Relaxed structures from a DFT study of the reaction O-H* + O-SiH(NMe2)2* → (O)2SiH(NMe2)* + HNMe2 (later ligand exchange; following O-H* + SiH(NMe2)3 → O-SiH(NMe2)2* + HNMe2; the grafted Si is bonded to one O of the surface) on amorphous SiO2 with 4.1 OH per nm²

They can include metastable forms and reference structures, such as a clean host or a free molecule. Learned potentials proposed many of the starting structures, and made any amorphous part.

A slab (C4H24N2O60Si30), relaxed in r2SCAN+rVV10 with the first 34 atoms held:
120
Lattice="12.0481 0 0 -0.1842 12.0409 0 0 0 25" pbc="T T F"
H 6.495 8.504 6
H 1.397 2.37 6.221
H 5.891 4.253 6.189
H 11.44 11.547 6.236
O 0.269 11.591 6.618
O 0.771 2.226 6.933
O 8.161 3.645 7.092
H 10.633 4.226 7.212
Si 6.606 3.958 7.436
Si 6.571 8.685 7.449
Si 0.771 0.764 7.654
O 7.192 10.182 7.744
H 2.94 4.14 7.884
Si 9.444 3.98 8.027
O 5.941 2.668 8.148
O 7.549 7.546 8.092
O 5.076 8.57 8.086
O 2.237 0.405 8.21
O 6.488 5.182 8.481
O 9.145 0.083 8.704
O 11.695 0.874 8.784
O 9.067 5.368 8.81
O 3.884 10.753 8.875
O 9.703 2.679 8.951
Si 7.654 6.183 8.968
Si 7.948 10.878 9.001
Si 3.326 0.06 9.347
Si 10.2 1.178 9.301
Si 4.285 9.267 9.312
O 8.806 9.659 9.647
O 2.968 8.441 9.835
O 6.863 11.426 10.101
O 5.329 9.28 10.562
O 2.308 11.819 10.685
Si 3.015 4.296 9.326
O 3.018 5.892 9.454
O 4.471 1.165 9.66
Si 5.364 2.516 9.668
O 4.382 3.748 9.988
O 1.804 3.589 10.139
O 7.337 6.409 10.546
Si 2.847 7.019 10.567
O 6.523 2.633 10.81
O 10.349 1.094 10.901
Si 9.189 9.48 11.221
O 1.399 6.781 11.26
O 11.729 3.277 11.534
O 10.675 9.999 11.51
O 4.125 7.029 11.579
O 9.045 3.195 11.737
Si 1.295 3.307 11.652
O 8.998 7.968 11.731
Si 7.102 11.501 11.705
Si 10.448 2.37 11.903
Si 4.954 8.402 11.908
O 7.96 0.874 12.032
Si 7.619 2.449 11.994
Si 7.656 7.086 11.975
Si 2.001 0.277 12.138
O 8.165 10.366 12.101
O 1.946 1.912 12.201
O 0.325 11.784 12.364
O 6.399 7.994 12.482
O 1.699 4.568 12.624
Si 1.164 6.112 12.724
O 5.848 11.356 12.72
Si 11.422 10.576 12.822
O 3.97 9.261 12.852
O 7.933 6.086 13.215
O 11.696 6.133 13.308
O 2.746 11.617 13.274
O 10.696 1.854 13.401
O 0.223 9.317 13.375
O 7.178 2.794 13.515
O 1.951 7.16 13.701
O 10.375 11.233 13.889
Si 3.357 10.27 13.96
H 2.79 2.966 14.445
Si 1.153 8.433 14.369
Si 5.924 11.349 14.371
Si 10.337 0.708 14.488
H 8.039 10.757 14.737
O 8.754 0.907 14.801
Si 8.166 6.557 14.766
O 6.205 0.808 14.929
Si 7.426 1.868 14.854
Si 11.277 6.449 14.87
O 9.739 6.879 14.927
O 2.283 9.469 14.883
O 7.152 10.405 14.88
O 4.564 10.706 14.93
H 7.245 8.692 15.03
H 3.563 5.189 15.193
H 1.477 2.161 15.314
O 7.241 7.751 15.284
C 2.374 2.769 15.437
O 0.139 7.71 15.413
O 11.28 0.836 15.772
O 11.534 5.136 15.758
O 7.743 5.34 15.785
H 3.115 2.181 15.995
H 7.593 3.737 16.002
N 2.075 4.014 16.124
H 11.474 1.716 16.201
O 7.436 2.782 16.162
C 3.223 4.903 16.195
H 7.155 5.676 16.47
H 4.06 4.413 16.709
H 2.972 5.815 16.739
Si 0.574 4.441 16.78
H 9.864 3.789 17.038
N 11.801 3.013 17.34
H 9.913 2.215 17.834
C 10.405 3.189 17.766
H 0.835 5.437 17.846
H 1.53 2.082 17.993
C 0.496 2.204 18.315
H 0.041 1.214 18.391
H 10.337 3.676 18.748
H 0.492 2.662 19.312

A slab (C4H24N2O60Si30), relaxed in r2SCAN+rVV10 with the first 34 atoms held:
120
Lattice="12.0481 0 0 -0.1842 12.0409 0 0 0 25" pbc="T T F"
H 6.495 8.504 6
H 1.397 2.37 6.221
H 5.891 4.253 6.189
H 11.44 11.547 6.236
O 0.269 11.591 6.618
O 0.771 2.226 6.933
O 8.161 3.645 7.092
H 10.633 4.226 7.212
Si 6.606 3.958 7.436
Si 6.571 8.685 7.449
Si 0.771 0.764 7.654
O 7.192 10.182 7.744
H 2.94 4.14 7.884
Si 9.444 3.98 8.027
O 5.941 2.668 8.148
O 7.549 7.546 8.092
O 5.076 8.57 8.086
O 2.237 0.405 8.21
O 6.488 5.182 8.481
O 9.145 0.083 8.704
O 11.695 0.874 8.784
O 9.067 5.368 8.81
O 3.884 10.753 8.875
O 9.703 2.679 8.951
Si 7.654 6.183 8.968
Si 7.948 10.878 9.001
Si 3.326 0.06 9.347
Si 10.2 1.178 9.301
Si 4.285 9.267 9.312
O 8.806 9.659 9.647
O 2.968 8.441 9.835
O 6.863 11.426 10.101
O 5.329 9.28 10.562
O 2.308 11.819 10.685
Si 3.006 4.289 9.328
O 2.998 5.885 9.454
O 4.474 1.164 9.663
Si 5.366 2.518 9.679
O 4.379 3.748 9.988
O 1.798 3.572 10.143
O 7.312 6.448 10.523
Si 2.851 7.016 10.567
O 10.312 1.078 10.904
O 6.498 2.632 10.865
Si 9.223 9.49 11.207
O 1.409 6.784 11.274
O 11.718 3.238 11.545
O 10.711 10.002 11.484
O 4.148 7.012 11.557
Si 1.287 3.287 11.657
O 9.016 7.98 11.707
Si 7.097 11.463 11.707
O 9.021 3.162 11.787
Si 10.433 2.339 11.924
Si 7.662 7.12 11.941
Si 4.955 8.395 11.904
Si 2.018 0.265 12.15
O 7.888 0.85 12.105
Si 7.592 2.428 12.057
O 8.215 10.383 12.097
O 1.953 1.9 12.212
O 0.344 11.771 12.391
O 6.407 8.011 12.489
O 1.681 4.553 12.622
Si 1.158 6.1 12.729
O 5.854 11.206 12.707
O 3.925 9.221 12.83
Si 11.439 10.554 12.819
O 7.973 6.062 13.103
O 11.685 6.13 13.301
O 2.772 11.601 13.278
O 10.682 1.806 13.412
O 0.224 9.279 13.356
O 7.209 2.76 13.623
O 1.946 7.13 13.723
O 10.379 11.189 13.887
Si 3.347 10.231 13.957
Si 1.142 8.407 14.375
Si 5.954 11.176 14.356
Si 10.361 0.659 14.511
H 2.841 3.012 14.469
H 7.704 4.27 14.6
H 8.05 10.43 14.584
Si 8.21 6.335 14.701
O 6.237 0.645 14.878
O 8.795 0.879 14.885
Si 7.414 1.736 14.932
Si 11.264 6.434 14.868
O 9.722 6.864 14.93
O 2.259 9.456 14.884
O 7.155 10.201 14.864
O 4.574 10.592 14.929
H 7.168 8.298 15.211
H 1.509 2.18 15.283
O 8.01 4.847 15.323
H 3.582 5.229 15.297
C 2.4 2.789 15.445
O 7.162 7.343 15.374
O 0.118 7.699 15.416
O 11.535 5.117 15.742
O 11.35 0.784 15.758
H 3.128 2.191 16.01
H 11.532 1.667 16.193
N 2.077 4.016 16.153
O 7.238 2.541 16.305
H 7.51 3.469 16.343
C 3.221 4.907 16.281
Si 0.559 4.42 16.78
H 4.048 4.406 16.796
H 9.852 3.707 16.906
H 2.954 5.798 16.85
N 11.785 2.975 17.305
H 9.897 2.151 17.749
C 10.37 3.134 17.672
H 0.782 5.398 17.871
H 1.504 2.085 18.039
C 0.457 2.194 18.322
H 0.015 1.198 18.396
H 10.252 3.645 18.637
H 0.407 2.668 19.31

A slab (C4H24N2O60Si30), relaxed in r2SCAN+rVV10 with the first 34 atoms held:
120
Lattice="12.0481 0 0 -0.1842 12.0409 0 0 0 25" pbc="T T F"
H 6.495 8.504 6
H 1.397 2.37 6.221
H 5.891 4.253 6.189
H 11.44 11.547 6.236
O 0.269 11.591 6.618
O 0.771 2.226 6.933
O 8.161 3.645 7.092
H 10.633 4.226 7.212
Si 6.606 3.958 7.436
Si 6.571 8.685 7.449
Si 0.771 0.764 7.654
O 7.192 10.182 7.744
H 2.94 4.14 7.884
Si 9.444 3.98 8.027
O 5.941 2.668 8.148
O 7.549 7.546 8.092
O 5.076 8.57 8.086
O 2.237 0.405 8.21
O 6.488 5.182 8.481
O 9.145 0.083 8.704
O 11.695 0.874 8.784
O 9.067 5.368 8.81
O 3.884 10.753 8.875
O 9.703 2.679 8.951
Si 7.654 6.183 8.968
Si 7.948 10.878 9.001
Si 3.326 0.06 9.347
Si 10.2 1.178 9.301
Si 4.285 9.267 9.312
O 8.806 9.659 9.647
O 2.968 8.441 9.835
O 6.863 11.426 10.101
O 5.329 9.28 10.562
O 2.308 11.819 10.685
Si 3.016 4.291 9.327
O 3.006 5.887 9.461
O 4.47 1.165 9.659
Si 5.365 2.514 9.669
O 4.385 3.748 9.989
O 1.806 3.573 10.135
O 7.319 6.416 10.537
Si 2.845 7.02 10.569
O 6.526 2.617 10.81
O 10.347 1.095 10.902
Si 9.196 9.475 11.218
O 1.396 6.79 11.266
O 11.724 3.283 11.53
O 10.678 9.995 11.523
Si 1.291 3.304 11.648
O 4.127 7.027 11.576
O 8.998 7.96 11.713
Si 7.105 11.491 11.705
O 9.036 3.185 11.761
Si 10.447 2.371 11.907
Si 4.956 8.4 11.908
Si 7.608 2.437 12.008
Si 7.653 7.084 11.963
Si 2.005 0.274 12.143
O 7.959 0.862 12.052
O 8.172 10.359 12.102
O 1.935 1.909 12.21
O 0.335 11.768 12.387
O 6.401 7.992 12.49
O 1.702 4.572 12.609
Si 1.176 6.115 12.731
O 5.858 11.32 12.721
O 3.966 9.257 12.848
Si 11.407 10.579 12.843
O 7.944 6.057 13.173
O 11.716 6.117 13.341
O 2.765 11.623 13.272
O 10.719 1.854 13.4
O 0.189 9.313 13.42
O 7.133 2.776 13.518
O 1.961 7.179 13.692
O 10.343 11.251 13.889
Si 3.37 10.273 13.958
Si 1.167 8.442 14.378
Si 5.957 11.28 14.372
Si 10.335 0.729 14.501
H 2.774 3.3 14.493
H 8.039 10.462 14.546
Si 8.254 6.475 14.724
Si 11.228 6.547 14.849
O 9.741 7.144 14.766
O 6.247 0.732 14.937
O 8.782 1.02 14.864
Si 7.386 1.875 14.875
O 2.288 9.485 14.883
O 7.145 10.274 14.857
O 4.578 10.678 14.935
H 1.351 2.483 15.146
H 7.065 8.373 15.121
C 2.227 3.076 15.411
H 3.433 5.504 15.378
O 7.147 7.438 15.364
O 0.185 7.697 15.444
O 8.334 5.125 15.637
O 11.318 0.831 15.762
O 11.218 5.24 15.82
H 9.239 4.949 15.938
H 2.881 2.463 16.046
H 7.466 3.735 16.049
N 1.843 4.309 16.083
H 11.491 1.707 16.197
O 7.231 2.795 16.174
C 2.977 5.193 16.324
Si 0.336 4.574 16.806
H 3.747 4.69 16.922
H 2.66 6.09 16.857
H 9.643 3.314 16.961
N 11.71 3.06 17.337
C 10.309 3.044 17.777
H 0.524 5.543 17.911
H 1.56 2.42 18.014
H 10.036 2.028 18.072
C 0.514 2.368 18.318
H 0.226 1.316 18.372
H 10.123 3.708 18.63
H 0.42 2.804 19.319

A slab (C4H24N2O60Si30), relaxed in r2SCAN+rVV10 with the first 34 atoms held:
120
Lattice="12.0481 0 0 -0.1842 12.0409 0 0 0 25" pbc="T T F"
H 6.495 8.504 6
H 1.397 2.37 6.221
H 5.891 4.253 6.189
H 11.44 11.547 6.236
O 0.269 11.59 6.618
O 0.771 2.226 6.933
O 8.161 3.645 7.092
H 10.634 4.226 7.212
Si 6.606 3.958 7.436
Si 6.571 8.685 7.449
Si 0.771 0.764 7.654
O 7.192 10.182 7.744
H 2.94 4.14 7.884
Si 9.444 3.98 8.027
O 5.941 2.668 8.148
O 7.549 7.546 8.092
O 5.076 8.57 8.086
O 2.237 0.405 8.21
O 6.488 5.182 8.481
O 9.145 0.083 8.704
O 11.695 0.874 8.784
O 9.067 5.368 8.81
O 3.884 10.753 8.875
O 9.703 2.679 8.951
Si 7.654 6.183 8.968
Si 7.948 10.878 9
Si 3.326 0.06 9.346
Si 10.2 1.178 9.301
Si 4.285 9.267 9.312
O 8.806 9.659 9.647
O 2.968 8.441 9.835
O 6.863 11.426 10.101
O 5.329 9.28 10.562
O 2.308 11.819 10.685
Si 3.007 4.286 9.328
O 3.005 5.882 9.457
O 4.473 1.162 9.66
Si 5.364 2.515 9.669
O 4.376 3.742 9.99
O 1.795 3.57 10.138
O 7.322 6.42 10.536
Si 2.852 7.017 10.562
O 6.525 2.629 10.811
O 10.348 1.094 10.902
Si 9.197 9.476 11.216
O 1.403 6.798 11.259
O 10.683 9.997 11.504
O 11.728 3.267 11.572
O 4.135 7.022 11.569
Si 1.297 3.302 11.659
O 9 7.962 11.718
Si 7.104 11.488 11.706
O 9.037 3.18 11.777
Si 10.443 2.354 11.925
Si 4.959 8.397 11.907
O 7.953 0.863 12.037
Si 7.603 2.436 12.011
Si 7.656 7.083 11.965
Si 2.008 0.277 12.143
O 8.177 10.361 12.102
O 1.955 1.913 12.221
O 0.332 11.783 12.378
O 6.402 7.989 12.494
O 1.718 4.581 12.601
Si 1.19 6.123 12.721
O 5.861 11.312 12.727
O 3.961 9.249 12.844
Si 11.421 10.575 12.821
O 7.948 6.047 13.167
O 11.722 6.135 13.311
O 2.762 11.615 13.271
O 10.689 1.816 13.416
O 0.224 9.313 13.369
O 7.119 2.76 13.523
O 1.971 7.179 13.692
O 10.36 11.213 13.888
Si 3.365 10.266 13.955
Si 1.17 8.445 14.361
Si 5.947 11.269 14.379
Si 10.294 0.679 14.501
H 8.024 10.449 14.576
Si 8.261 6.434 14.725
O 8.725 0.93 14.808
H 0.574 3.241 14.765
H 2.943 3.647 14.783
Si 11.235 6.555 14.822
O 9.738 7.124 14.771
O 6.204 0.726 14.944
Si 7.369 1.842 14.87
O 2.283 9.484 14.886
O 7.126 10.258 14.872
O 4.57 10.659 14.937
H 3.677 5.236 15.035
H 7.048 8.306 15.143
O 7.145 7.372 15.386
O 0.161 7.726 15.415
C 3.154 4.411 15.531
O 8.371 5.071 15.616
O 11.204 0.786 15.816
O 11.26 5.221 15.763
H 9.287 4.861 15.853
Si 0.427 4.098 15.954
H 7.527 3.686 16.063
N 1.918 4.886 16.137
O 7.284 2.748 16.184
H 11.302 1.654 16.277
H 3.828 3.983 16.284
H 2.64 6.765 16.759
H 1.626 1.94 17.065
C 2.139 5.882 17.172
N 11.914 3.093 17.251
H 1.192 6.211 17.604
C 0.924 2.261 17.837
H 10.165 4.132 17.799
H 2.771 5.486 17.977
H 0.49 1.362 18.281
C 10.94 3.516 18.251
H 1.484 2.801 18.611
H 10.46 2.64 18.694
H 11.406 4.094 19.06

A slab (C4H24N2O60Si30), relaxed in r2SCAN+rVV10 with the first 34 atoms held:
120
Lattice="12.0481 0 0 -0.1842 12.0409 0 0 0 27.5" pbc="T T F"
H 6.495 8.504 6
H 1.397 2.37 6.221
H 5.891 4.253 6.189
H 11.44 11.547 6.235
O 0.269 11.591 6.618
O 0.771 2.226 6.933
O 8.161 3.645 7.092
H 10.633 4.226 7.212
Si 6.606 3.958 7.436
Si 6.571 8.685 7.449
Si 0.771 0.764 7.654
O 7.192 10.182 7.743
H 2.94 4.14 7.884
Si 9.444 3.98 8.027
O 5.941 2.668 8.148
O 7.549 7.546 8.092
O 5.076 8.57 8.086
O 2.237 0.405 8.21
O 6.488 5.182 8.481
O 9.145 0.083 8.704
O 11.695 0.874 8.784
O 9.067 5.368 8.81
O 3.884 10.753 8.875
O 9.703 2.679 8.951
Si 7.654 6.183 8.968
Si 7.948 10.878 9
Si 3.326 0.06 9.347
Si 10.2 1.178 9.301
Si 4.285 9.267 9.312
O 8.806 9.659 9.647
O 2.968 8.441 9.835
O 6.863 11.426 10.101
O 5.329 9.28 10.562
O 2.308 11.819 10.685
Si 3.016 4.292 9.327
O 3.008 5.887 9.46
O 4.47 1.164 9.659
Si 5.366 2.514 9.669
O 4.386 3.748 9.989
O 1.807 3.574 10.135
O 7.319 6.416 10.537
Si 2.845 7.019 10.568
O 6.526 2.617 10.809
O 10.347 1.095 10.902
Si 9.195 9.474 11.218
O 1.396 6.789 11.265
O 11.724 3.283 11.528
O 10.678 9.995 11.524
Si 1.291 3.304 11.648
O 4.127 7.028 11.577
O 8.997 7.96 11.713
Si 7.105 11.492 11.705
O 9.036 3.185 11.759
Si 10.447 2.371 11.906
Si 4.956 8.4 11.908
Si 7.609 2.437 12.008
Si 7.653 7.084 11.964
Si 2.004 0.274 12.143
O 7.959 0.862 12.053
O 8.172 10.359 12.102
O 1.936 1.909 12.21
O 0.334 11.769 12.386
O 6.401 7.992 12.49
O 1.702 4.572 12.61
Si 1.175 6.115 12.731
O 5.857 11.319 12.721
O 3.966 9.257 12.848
Si 11.406 10.58 12.844
O 7.943 6.057 13.173
O 11.715 6.118 13.341
O 2.764 11.623 13.272
O 10.719 1.855 13.399
O 0.188 9.315 13.42
O 7.134 2.778 13.518
O 1.96 7.18 13.691
O 10.342 11.252 13.889
Si 3.37 10.274 13.958
Si 1.167 8.443 14.378
Si 5.957 11.281 14.371
Si 10.335 0.731 14.502
H 2.779 3.305 14.494
H 8.039 10.461 14.544
Si 8.253 6.476 14.724
Si 11.227 6.548 14.848
O 9.74 7.145 14.766
O 6.248 0.733 14.935
O 8.783 1.023 14.867
Si 7.386 1.877 14.874
O 2.288 9.485 14.883
O 7.145 10.275 14.856
O 4.578 10.679 14.935
H 1.354 2.488 15.143
H 7.066 8.376 15.119
C 2.23 3.081 15.41
H 3.433 5.511 15.381
O 7.147 7.44 15.363
O 0.185 7.697 15.443
O 8.333 5.126 15.638
O 11.32 0.832 15.761
O 11.217 5.242 15.82
H 9.237 4.954 15.942
H 2.881 2.467 16.047
H 7.463 3.736 16.051
N 1.843 4.314 16.083
H 11.494 1.708 16.195
O 7.226 2.796 16.173
C 2.976 5.199 16.326
Si 0.336 4.576 16.806
H 3.746 4.697 16.925
H 2.657 6.095 16.859
H 9.646 3.316 16.96
N 11.712 3.06 17.334
C 10.311 3.041 17.775
H 0.521 5.542 17.913
H 1.562 2.422 18.009
H 10.038 2.023 18.064
C 0.518 2.368 18.314
H 0.231 1.316 18.369
H 10.125 3.7 18.632
H 0.425 2.805 19.316

A slab (C2H17NO60Si30), relaxed in r2SCAN+rVV10 with the first 34 atoms held:
110
Lattice="12.0481 0 0 -0.1842 12.0409 0 0 0 27.5" pbc="T T F"
H 6.495 8.504 6
H 1.397 2.37 6.221
H 5.891 4.253 6.189
H 11.44 11.547 6.235
O 0.269 11.591 6.618
O 0.771 2.226 6.933
O 8.161 3.645 7.092
H 10.633 4.226 7.212
Si 6.606 3.958 7.436
Si 6.571 8.685 7.449
Si 0.771 0.764 7.654
O 7.192 10.182 7.743
H 2.94 4.14 7.884
Si 9.444 3.98 8.027
O 5.941 2.668 8.148
O 7.549 7.546 8.092
O 5.076 8.57 8.086
O 2.237 0.405 8.21
O 6.488 5.182 8.481
O 9.145 0.083 8.704
O 11.695 0.874 8.784
O 9.067 5.368 8.81
O 3.884 10.753 8.875
O 9.703 2.679 8.951
Si 7.654 6.183 8.968
Si 7.948 10.878 9
Si 3.326 0.06 9.347
Si 10.2 1.178 9.301
Si 4.285 9.267 9.312
O 8.806 9.659 9.647
O 2.968 8.441 9.835
O 6.863 11.426 10.101
O 5.329 9.28 10.562
O 2.308 11.819 10.685
Si 3.01 4.298 9.335
O 3.002 5.893 9.471
O 4.472 1.164 9.662
Si 5.366 2.516 9.67
O 4.383 3.747 9.987
O 1.803 3.601 10.168
O 7.315 6.418 10.535
Si 2.849 7.024 10.583
O 6.534 2.625 10.808
O 10.346 1.083 10.9
Si 9.205 9.469 11.209
O 1.414 6.798 11.308
O 10.696 9.989 11.474
O 11.73 3.258 11.569
O 4.139 7.032 11.58
Si 1.297 3.318 11.684
O 9.003 7.956 11.701
Si 7.113 11.484 11.704
O 9.054 3.167 11.792
Si 10.458 2.337 11.929
Si 4.964 8.404 11.913
O 7.959 0.858 12.044
Si 7.613 2.433 12.009
Si 7.656 7.083 11.961
Si 2.019 0.293 12.139
O 8.196 10.363 12.103
O 1.963 1.924 12.222
O 0.339 11.799 12.367
O 6.412 8.002 12.492
O 1.674 4.58 12.663
O 5.875 11.302 12.728
Si 1.175 6.132 12.777
O 3.968 9.262 12.848
Si 11.449 10.565 12.779
O 7.943 6.046 13.161
O 0.293 9.322 13.297
O 2.775 11.638 13.268
O 10.733 1.771 13.406
O 11.711 6.186 13.375
O 7.135 2.761 13.522
O 1.975 7.174 13.75
O 10.389 11.177 13.87
Si 3.382 10.291 13.953
Si 1.192 8.479 14.357
H 8.01 10.328 14.447
Si 5.972 11.26 14.38
Si 10.309 0.644 14.484
Si 8.285 6.474 14.705
O 9.684 7.323 14.657
O 8.764 0.947 14.83
Si 11.169 6.711 14.84
O 6.251 0.714 14.946
Si 7.396 1.845 14.864
O 2.288 9.531 14.887
O 7.143 10.236 14.862
O 4.584 10.678 14.94
H 7.016 8.267 15.213
O 7.123 7.324 15.41
O 0.129 7.862 15.414
H 10.149 3.158 15.625
O 8.548 5.129 15.574
O 11.168 0.789 15.848
O 11.108 5.495 15.891
H 11.891 0.182 16.009
H 7.385 3.727 16.025
O 7.292 2.774 16.167
Si 9.903 4.445 16.267
H 9.744 2.142 17.81
N 9.751 4.235 17.923
H 9.704 6.304 18.294
C 9.594 2.933 18.544
C 9.576 5.358 18.824
H 8.59 2.816 18.97
H 10.329 2.8 19.346
H 8.576 5.355 19.275
H 10.316 5.328 19.632

A slab (C2H17NO60Si30), relaxed in r2SCAN+rVV10 with the first 34 atoms held:
110
Lattice="12.0481 0 0 -0.1842 12.0409 0 0 0 27.5" pbc="T T F"
H 6.495 8.504 6
H 1.397 2.37 6.221
H 5.891 4.253 6.189
H 11.44 11.547 6.235
O 0.269 11.591 6.618
O 0.771 2.226 6.933
O 8.161 3.645 7.092
H 10.633 4.226 7.212
Si 6.606 3.958 7.436
Si 6.571 8.685 7.449
Si 0.771 0.764 7.654
O 7.192 10.182 7.743
H 2.94 4.14 7.884
Si 9.444 3.98 8.027
O 5.941 2.668 8.148
O 7.549 7.546 8.092
O 5.076 8.57 8.086
O 2.237 0.405 8.21
O 6.488 5.182 8.481
O 9.145 0.083 8.704
O 11.695 0.874 8.784
O 9.067 5.368 8.81
O 3.884 10.753 8.875
O 9.703 2.679 8.951
Si 7.654 6.183 8.968
Si 7.948 10.878 9
Si 3.326 0.06 9.347
Si 10.2 1.178 9.301
Si 4.285 9.267 9.312
O 8.806 9.659 9.647
O 2.968 8.441 9.835
O 6.863 11.426 10.101
O 5.329 9.28 10.562
O 2.308 11.819 10.685
Si 3.01 4.303 9.328
O 3.021 5.899 9.452
O 4.469 1.164 9.658
Si 5.356 2.517 9.659
O 4.375 3.746 9.987
O 1.796 3.62 10.158
O 7.331 6.413 10.542
Si 2.854 7.021 10.57
O 6.535 2.631 10.771
O 10.346 1.101 10.902
Si 9.19 9.481 11.222
O 1.409 6.789 11.273
O 10.662 10.032 11.522
O 11.726 3.284 11.55
O 4.135 7.029 11.578
Si 1.294 3.329 11.674
O 8.998 7.965 11.727
Si 7.101 11.497 11.704
O 9.036 3.195 11.753
Si 10.444 2.375 11.909
Si 4.966 8.399 11.913
O 7.952 0.874 12.027
Si 7.603 2.448 11.972
Si 7.665 7.069 11.976
Si 2.011 0.301 12.137
O 8.165 10.363 12.108
O 1.963 1.936 12.207
O 0.326 11.83 12.368
O 6.406 7.97 12.506
O 1.679 4.589 12.656
Si 1.177 6.142 12.748
O 5.86 11.322 12.723
O 3.975 9.263 12.847
Si 11.416 10.627 12.823
O 7.965 6.015 13.173
O 11.709 6.185 13.344
O 0.243 9.369 13.342
O 2.77 11.637 13.257
O 10.69 1.855 13.404
O 7.073 2.799 13.458
O 1.956 7.208 13.71
Si 3.378 10.294 13.946
O 10.375 11.275 13.913
Si 1.177 8.505 14.35
Si 5.949 11.286 14.376
Si 10.252 0.744 14.495
H 8.013 10.412 14.516
Si 8.313 6.377 14.725
O 9.699 7.241 14.716
O 8.679 1.018 14.774
Si 7.302 1.892 14.809
Si 11.212 6.682 14.824
O 6.169 0.755 14.915
O 2.292 9.529 14.88
O 7.13 10.289 14.882
O 4.576 10.676 14.938
H 6.978 8.107 15.255
O 0.142 7.843 15.408
O 7.142 7.18 15.473
O 8.644 5.02 15.607
O 11.075 0.942 15.862
H 7.455 3.753 15.946
O 11.219 5.434 15.855
O 7.131 2.849 16.085
H 10.803 1.777 16.304
Si 9.914 4.912 16.681
H 0.358 3.587 17.016
N 10.314 3.343 17.279
C 11.704 3.293 17.792
H 9.59 5.826 17.797
H 8.362 2.882 17.967
H 11.929 2.268 18.093
C 9.395 2.79 18.292
H 9.608 1.726 18.424
H 11.844 3.939 18.669
H 9.521 3.288 19.261

A slab (C2H17NO60Si30), relaxed in r2SCAN+rVV10 with the first 34 atoms held:
110
Lattice="12.0481 0 0 -0.1842 12.0409 0 0 0 27.5" pbc="T T F"
H 6.495 8.504 6
H 1.397 2.37 6.221
H 5.891 4.253 6.189
H 11.44 11.547 6.235
O 0.269 11.591 6.618
O 0.771 2.226 6.933
O 8.161 3.645 7.092
H 10.633 4.226 7.212
Si 6.606 3.958 7.436
Si 6.571 8.685 7.449
Si 0.771 0.764 7.654
O 7.192 10.182 7.743
H 2.94 4.14 7.884
Si 9.444 3.98 8.027
O 5.941 2.668 8.148
O 7.549 7.546 8.092
O 5.076 8.57 8.086
O 2.237 0.405 8.21
O 6.488 5.182 8.481
O 9.145 0.083 8.704
O 11.695 0.874 8.784
O 9.067 5.368 8.81
O 3.884 10.753 8.875
O 9.703 2.679 8.951
Si 7.654 6.183 8.968
Si 7.948 10.878 9
Si 3.326 0.06 9.347
Si 10.2 1.178 9.301
Si 4.285 9.267 9.312
O 8.806 9.659 9.647
O 2.968 8.441 9.835
O 6.863 11.426 10.101
O 5.329 9.28 10.562
O 2.308 11.819 10.685
Si 2.997 4.307 9.337
O 3.006 5.902 9.48
O 4.472 1.162 9.658
Si 5.355 2.518 9.662
O 4.364 3.741 9.986
O 1.779 3.645 10.181
O 7.326 6.448 10.525
Si 2.852 7.033 10.592
O 6.528 2.636 10.787
O 10.334 1.079 10.897
Si 9.193 9.484 11.216
O 1.416 6.829 11.317
O 10.676 10.033 11.458
O 11.717 3.254 11.593
O 4.137 7.04 11.595
Si 1.282 3.344 11.698
O 9.014 7.973 11.747
Si 7.096 11.501 11.704
O 9.044 3.177 11.753
Si 10.436 2.332 11.924
Si 4.988 8.4 11.926
Si 7.603 2.454 11.987
Si 7.694 7.054 11.969
Si 2.011 0.323 12.129
O 7.94 0.876 12.051
O 8.163 10.362 12.104
O 1.986 1.961 12.215
O 0.307 11.887 12.335
O 6.42 7.919 12.531
O 1.622 4.619 12.684
Si 11.436 10.639 12.748
O 5.85 11.328 12.715
Si 1.139 6.18 12.782
O 4.011 9.264 12.879
O 8.042 5.886 13.032
O 0.351 9.42 13.201
O 2.76 11.645 13.244
O 11.659 6.281 13.35
O 10.662 1.753 13.396
O 7.109 2.835 13.481
O 1.91 7.215 13.791
O 10.349 11.191 13.839
Si 3.392 10.321 13.949
Si 1.162 8.58 14.322
H 7.935 10.281 14.33
Si 5.956 11.333 14.373
Si 10.238 0.635 14.489
Si 8.623 5.723 14.535
O 8.702 1.025 14.832
Si 7.343 1.924 14.835
H 11.871 3.384 14.755
O 9.488 4.37 14.834
O 9.608 6.997 14.821
O 6.177 0.812 14.887
Si 11.214 6.775 14.869
O 2.298 9.563 14.882
O 7.153 10.379 14.881
O 4.572 10.745 14.943
O 0.003 8.076 15.344
H 6.654 6.256 15.494
Si 10.922 4.092 15.612
O 7.387 5.642 15.594
O 11.122 0.705 15.827
O 11.537 5.583 15.912
H 7.134 3.827 15.981
O 7.21 2.872 16.124
H 10.898 1.489 16.378
H 0.807 2.774 16.962
N 10.784 3.201 17.07
H 8.792 3.659 17.567
C 0.045 2.995 17.713
C 9.749 3.51 18.058
H 0.357 3.877 18.283
H -0.011 2.14 18.392
H 10.007 4.401 18.644
H 9.641 2.668 18.747
